Relaxed structures: P63/mcm Y5Si3(0001) on I4/mmm In(101)

1 cell of Y5Si3(0001) on 7 of In(101), with [2-1-10] along [15-1]; the film is strained by +4.4% and +3.7% in the plane and −2.6% along its normal. The learned potential PET-MAD placed the film on the substrate, for up to three pairs of terminations. DFT then relaxed up to 6 Å on each side of the interface, with the rest of the substrate held and the rest of the film rigid, and the same atoms of each slab alone.

The interface (35 In, 12 Si and 20 Y atoms), relaxed in r2SCAN+rVV10:
67
Lattice="-8.2675 2.8819 0 -6.614 -5.7638 0 0 0 38.4" pbc="T T F"
In -8.268 -4.714 7.631
In -13.228 -1.832 7.631
In -9.921 -1.832 7.631
In -6.614 -1.832 7.631
In -3.307 -1.832 7.631
In -8.268 1.05 7.631
In -4.96 1.05 7.631
In -6.614 -5.7 10.338
In -11.574 -2.818 10.338
In -8.267 -2.818 10.338
In -4.96 -2.818 10.338
In -9.921 0.064 10.338
In -6.614 0.064 10.338
In -3.307 0.064 10.338
In -9.921 -3.795 12.969
In -6.614 -3.795 12.969
In -11.575 -0.913 12.969
In -8.268 -0.913 12.969
In -4.96 -0.913 12.969
In -1.653 -0.913 12.969
In -6.614 1.969 12.969
In -6.554 -2.037 15.445
In -3.09 0.064 15.429
In -8.346 1.1 15.492
In -12.893 -2.123 15.555
In -9.597 -2.365 15.719
In -11.165 0.212 16.7
In -5.682 0.431 16.837
In -7.397 -4.565 17.012
In -10.69 -3.284 18.415
In -5.44 -2.417 18.374
In -8.621 1.041 18.474
In -13.547 -2.384 19.3
In -8.21 -1.971 19.349
In -2.455 0.161 19.462
Y -11.059 -0.407 19.976
Y -5.871 0.316 20.036
Y -6.055 -3.009 21.791
Y -9.731 -3.646 21.874
Si -12.642 -2.683 21.923
Si -8.323 -0.97 21.922
Si -3.668 -0.94 21.86
Y -8.834 2.033 21.86
Y -10.984 -0.552 23.273
Y -5.979 0.369 23.288
Si -10.892 -3.289 24.824
Si -5.077 -2.167 24.811
Si -8.669 0.881 24.839
Y -13.879 -2.255 24.866
Y -8.077 -2.253 24.873
Y -2.685 -0.084 24.874
Y -10.965 -0.576 26.427
Y -6.01 0.381 26.428
Y -9.758 -3.687 27.939
Y -5.987 -2.961 27.94
Y -8.897 2.045 27.939
Si -12.758 -2.639 27.959
Si -8.296 -1.105 27.962
Si -3.584 -0.86 27.955
Y -10.966 -0.569 29.721
Y -6.013 0.373 29.72
Si -10.712 -3.359 30.821
Y -13.711 -2.312 30.844
Si -5.224 -2.306 30.824
Y -8.107 -2.108 30.844
Y -2.812 -0.189 30.838
Si -8.701 1.042 30.825

The strained slab of P63/mcm Y5Si3(0001) alone (12 Si and 20 Y atoms), relaxed in r2SCAN+rVV10:
32
Lattice="-8.2675 2.8819 0 -6.614 -5.7638 0 0 0 24" pbc="T T F"
Y -10.98 -0.625 6.642
Y -5.958 0.335 6.643
Si -12.652 -2.706 7.996
Si -8.296 -1.04 7.997
Si -3.631 -0.956 8.006
Y -9.763 -3.698 8.369
Y -5.949 -2.958 8.368
Y -8.87 1.97 8.389
Y -10.947 -0.601 9.707
Y -5.991 0.365 9.707
Si -10.841 -3.329 11.256
Y -13.845 -2.281 11.338
Y -8.055 -2.29 11.327
Si -5.085 -2.216 11.255
Y -2.684 -0.119 11.337
Si -8.66 0.877 11.269
Y -10.946 -0.608 12.853
Y -5.991 0.35 12.854
Y -9.739 -3.719 14.364
Y -5.968 -2.993 14.365
Si -12.739 -2.67 14.384
Si -8.277 -1.137 14.387
Si -3.565 -0.891 14.381
Y -8.878 2.013 14.364
Y -10.947 -0.601 16.146
Y -5.994 0.341 16.146
Si -10.693 -3.39 17.246
Si -5.205 -2.338 17.249
Y -13.692 -2.343 17.27
Y -8.088 -2.139 17.27
Y -2.793 -0.22 17.264
Si -8.682 1.011 17.25

The interface (35 In, 12 Si and 20 Y atoms), relaxed in r2SCAN+rVV10:
67
Lattice="-8.2675 2.8819 0 -6.614 -5.7638 0 0 0 38.4" pbc="T T F"
In -8.268 -4.714 7.159
In -13.228 -1.832 7.159
In -9.921 -1.832 7.159
In -6.614 -1.832 7.159
In -3.307 -1.832 7.159
In -8.268 1.05 7.159
In -4.96 1.05 7.159
In -6.614 -5.7 9.866
In -11.574 -2.818 9.866
In -8.267 -2.818 9.866
In -4.96 -2.818 9.866
In -9.921 0.064 9.866
In -6.614 0.064 9.866
In -3.307 0.064 9.866
In -9.921 -3.795 12.497
In -6.614 -3.795 12.497
In -11.575 -0.913 12.497
In -8.268 -0.913 12.497
In -4.96 -0.913 12.497
In -1.653 -0.913 12.497
In -6.614 1.969 12.497
In -7.926 -4.707 14.988
In -12.998 -2.135 15.005
In -8.449 0.961 14.954
In -4.92 0.873 15.324
In -9.796 -2.012 15.494
In -3.284 -2.003 15.484
In -6.513 -1.9 15.451
In -2.53 0.601 17.531
In -7.398 0.433 17.554
In -5.044 -3.962 17.677
In -11.578 -3.426 18.291
In -7.837 -2.524 18.286
In -10.369 -0.069 18.257
Y -4.921 -1.011 18.854
In -8.414 2.689 19.118
Y -9.46 -4.139 20.723
Y -8.221 -0.441 20.743
Si -2.401 -1.482 20.822
Y -12.05 -1.242 20.758
Si -6.638 -2.958 20.884
Si -5.83 1.49 20.885
Y -14.875 -2.879 22.16
Y -4.929 -0.966 22.196
Si -4.872 -3.703 23.747
Si -7.333 0.335 23.726
Si -2.628 0.484 23.737
Y -11.538 -3.365 23.772
Y -7.855 -2.62 23.765
Y -10.342 0.232 23.769
Y -14.869 -2.885 25.324
Y -4.943 -0.96 25.323
Y -9.493 -4.072 26.839
Y -11.974 -1.2 26.839
Y -8.258 -0.484 26.839
Si -6.719 -2.984 26.879
Si -2.314 -1.495 26.878
Si -5.802 1.603 26.873
Y -8.252 2.876 28.307
Y -4.946 -0.95 28.623
Y -11.553 -3.425 29.727
Y -7.774 -2.605 29.733
Y -10.382 0.276 29.726
Si -4.873 -3.845 29.908
Si -7.458 0.414 29.911
Si -2.502 0.544 29.902
Y -14.864 -2.877 31.294

The strained slab of P63/mcm Y5Si3(0001) alone (12 Si and 20 Y atoms), relaxed in r2SCAN+rVV10:
32
Lattice="-8.2675 2.8819 0 -6.614 -5.7638 0 0 0 25.6" pbc="T T F"
Y -4.963 -0.959 6.726
Si -2.457 -1.518 8.139
Si -6.683 -2.876 8.153
Si -5.752 1.499 8.159
Y -12.087 -1.219 8.347
Y -9.448 -4.159 8.365
Y -8.234 -0.396 8.355
Y -8.266 2.874 9.519
Y -4.96 -0.964 9.791
Si -4.868 -3.728 11.229
Si -7.38 0.332 11.225
Si -2.627 0.524 11.232
Y -11.577 -3.366 11.278
Y -7.844 -2.633 11.277
Y -10.342 0.244 11.274
Y -4.953 -0.963 12.802
Y -8.266 2.876 12.803
Y -9.503 -4.075 14.319
Y -11.984 -1.202 14.319
Y -8.269 -0.487 14.319
Si -6.729 -2.986 14.358
Si -2.325 -1.498 14.358
Si -5.813 1.6 14.352
Y -8.262 2.873 15.786
Y -4.956 -0.953 16.102
Y -11.563 -3.428 17.207
Y -7.784 -2.608 17.212
Y -10.392 0.273 17.205
Si -4.883 -3.848 17.387
Si -7.468 0.411 17.39
Si -2.512 0.541 17.381
Y -14.874 -2.879 18.774

The interface (35 In, 12 Si and 20 Y atoms), relaxed in r2SCAN+rVV10:
67
Lattice="-8.2675 2.8819 0 -6.614 -5.7638 0 0 0 38.4" pbc="T T F"
In -8.268 -4.714 7.32
In -13.228 -1.832 7.32
In -9.921 -1.832 7.32
In -6.614 -1.832 7.32
In -3.307 -1.832 7.32
In -8.268 1.05 7.32
In -4.96 1.05 7.32
In -6.614 -5.7 10.027
In -11.574 -2.818 10.027
In -8.267 -2.818 10.027
In -4.96 -2.818 10.027
In -9.921 0.064 10.027
In -6.614 0.064 10.027
In -3.307 0.064 10.027
In -9.921 -3.795 12.658
In -6.614 -3.795 12.658
In -11.575 -0.913 12.658
In -8.268 -0.913 12.658
In -4.96 -0.913 12.658
In -1.653 -0.913 12.658
In -6.614 1.969 12.658
In -4.793 1.094 15.19
In -8.121 -4.128 15.262
In -10.142 -1.619 15.287
In -13.513 -2.418 15.412
In -6.783 -1.251 15.389
In -2.659 -1.234 15.468
In -8.29 0.978 16.938
In -4.672 -2.79 17.055
In -11.632 -3.728 18.064
In -8.032 -3.054 18.099
In -10.303 -0.921 18.168
In -2.744 -0.233 18.308
In -6.035 -5.181 18.508
In -6.169 -0.647 18.524
Y -4.182 -2.869 20.433
Y -8.711 0.738 20.426
Si -12.85 -2.987 20.745
Y -9.939 -2.948 20.67
Si -7.203 -1.908 20.742
Si -2.733 -0.329 20.93
Y -6.991 -4.609 21.768
Y -5.458 0.195 21.771
Si -9.709 -4.139 23.531
Si -5.337 -2.518 23.51
Y -12.008 -2.189 23.54
Y -8.297 -1.476 23.549
Si -7.762 1.488 23.516
Y -2.503 -1.507 23.568
Y -7.054 -4.616 25.056
Y -5.395 0.191 25.055
Si -12.897 -2.979 26.622
Y -9.95 -2.911 26.573
Y -4.149 -2.935 26.575
Si -7.185 -1.874 26.627
Si -2.726 -0.337 26.626
Y -8.716 0.661 26.573
Y -7.055 -4.617 28.145
Y -5.395 0.194 28.143
Y -12.013 -2.208 29.511
Y -8.29 -1.489 29.511
Y -2.506 -1.492 29.511
Si -9.699 -4.214 29.823
Si -5.382 -2.505 29.827
Si -7.721 1.523 29.827
Y -7.051 -4.605 31.177
Y -5.396 0.197 31.176

The strained slab of P63/mcm Y5Si3(0001) alone (12 Si and 20 Y atoms), relaxed in r2SCAN+rVV10:
32
Lattice="-8.2675 2.8819 0 -6.614 -5.7638 0 0 0 24" pbc="T T F"
Y -9.954 -2.912 6.678
Si -12.852 -2.788 6.722
Y -4.305 -2.764 6.697
Si -7.307 -1.716 6.724
Si -2.738 -0.301 6.737
Y -8.642 0.877 6.695
Y -7.087 -4.486 7.823
Y -5.424 0.324 7.822
Si -9.743 -4.007 9.599
Si -5.338 -2.402 9.619
Y -12.038 -2.08 9.608
Y -8.325 -1.363 9.608
Y -2.534 -1.366 9.624
Si -7.813 1.6 9.617
Y -7.082 -4.491 11.151
Y -5.423 0.315 11.15
Si -12.926 -2.855 12.718
Y -9.979 -2.787 12.669
Y -4.177 -2.81 12.671
Si -7.213 -1.749 12.723
Si -2.754 -0.213 12.721
Y -8.744 0.786 12.669
Y -7.083 -4.492 14.24
Y -5.424 0.318 14.239
Y -12.041 -2.083 15.607
Y -8.319 -1.364 15.607
Y -2.534 -1.368 15.607
Si -9.727 -4.09 15.918
Si -5.41 -2.381 15.923
Si -7.75 1.648 15.922
Y -7.08 -4.48 17.273
Y -5.424 0.322 17.271
